Relaxed point defects in Zr15N16 (P-1)

Each is one defect in a periodic cell, named by the atoms that it adds and removes. Nearby atoms may have rearranged, and its site needn't be the most stable one. Unless it was free, the lattice is the bulk crystal's, which may come from another functional.

One interstitial Be atom (BeN48Zr45), relaxed in r2SCAN with the lattice free:
94
Lattice="5.631 2.503 -8.1784 3.7221 5.8417 8.1648 7.4824 -8.328 0.0008" pbc="T T T"
N 11.289 -2.534 -7.119
N 12.177 -5.434 -6.166
Zr 9.362 0.775 -6.187
Zr 13.149 -3.366 -6.101
N 8.376 -1.236 -6.059
Zr 10.272 -2.074 -5.18
N 9.387 -4.178 -5.104
N 5.636 -0.01 -5.118
N 11.228 0 -5.114
Zr 6.578 2.077 -5.131
Zr 11.251 -4.993 -4.14
N 12.157 -2.918 -4.087
Zr 13.098 -0.848 -4.11
N 8.428 1.253 -4.093
Zr 7.468 -0.84 -4.041
N 9.336 -1.661 -3.086
Zr 10.287 0.421 -3.077
N 5.617 2.502 -3.07
Zr 8.441 -3.766 -3.035
Zr 4.682 0.412 -3.049
Zr 6.574 4.57 -3.009
N 10.333 -4.589 -2.102
N 12.158 -0.416 -2.058
N 8.476 3.748 -2.131
Zr 9.372 -6.604 -2.031
Zr 5.564 -2.544 -1.994
Zr 11.149 -2.517 -2.047
N 6.54 -0.418 -2.017
Zr 7.497 1.729 -1.999
Zr 9.267 5.842 -2.029
N 13.026 -3.291 -1.076
N 11.143 5.042 -1.08
Zr 6.447 -5.386 -1.024
Zr 2.804 -1.322 -0.991
Zr 8.408 -1.288 -1.003
Zr 14.023 -1.3 -1.022
N 3.756 0.837 -1.027
N 9.374 0.84 -1.04
N 14.965 0.83 -1.04
Zr 4.695 2.975 -1.008
Zr 10.294 2.984 -1.014
N 7.567 -3.416 -0.929
Zr 7.493 -8.273 -0.008
N 8.437 -6.057 0.005
N 10.32 -2.055 -0.025
N 4.679 -2.033 -0.01
Zr 5.61 0.011 -0.013
Zr 11.211 -0.003 -0.019
N 6.525 2.04 -0.01
N 12.125 2.024 -0.027
N 8.465 6.35 -0.015
Be 8.597 -4.321 0.193
Zr 6.43 -2.953 1.001
Zr 12.175 -2.967 0.975
N 1.851 -0.823 1.008
N 7.468 -0.836 1.008
N 13.087 -0.83 0.991
Zr 2.854 1.307 1.001
Zr 8.439 1.332 0.974
Zr 14.031 1.321 0.977
N 3.815 3.314 1.038
N 9.442 3.317 1.041
Zr 10.281 5.377 0.973
N 8.423 -3.792 1.862
Zr 9.366 -1.707 1.983
N 4.696 0.421 2.007
N 10.306 0.423 1.984
Zr 5.71 2.53 1.996
Zr 11.315 2.523 1.994
Zr 7.493 6.617 1.983
N 6.51 4.605 2.115
Zr 10.302 -4.582 3.004
N 11.23 -2.508 3.041
Zr 6.552 -0.415 3.029
Zr 12.165 -0.427 3.029
Zr 8.415 3.759 2.99
N 1.891 1.662 3.076
N 7.503 1.668 3.065
Zr 3.746 0.843 4.024
Zr 9.37 0.83 4.003
N 8.398 -1.25 4.06
N 4.685 2.912 4.074
N 10.28 2.92 4.072
Zr 5.572 5.014 4.121
N 6.548 7.081 4.07
N 9.314 -4.157 5.074
Zr 10.261 -2.064 5.096
N 5.593 0.01 5.093
N 11.201 0.015 5.096
N 7.459 4.172 5.094
Zr 6.559 2.082 5.169
N 8.425 1.24 6.028
Zr 7.471 -0.785 6.148
N 4.654 5.428 6.153
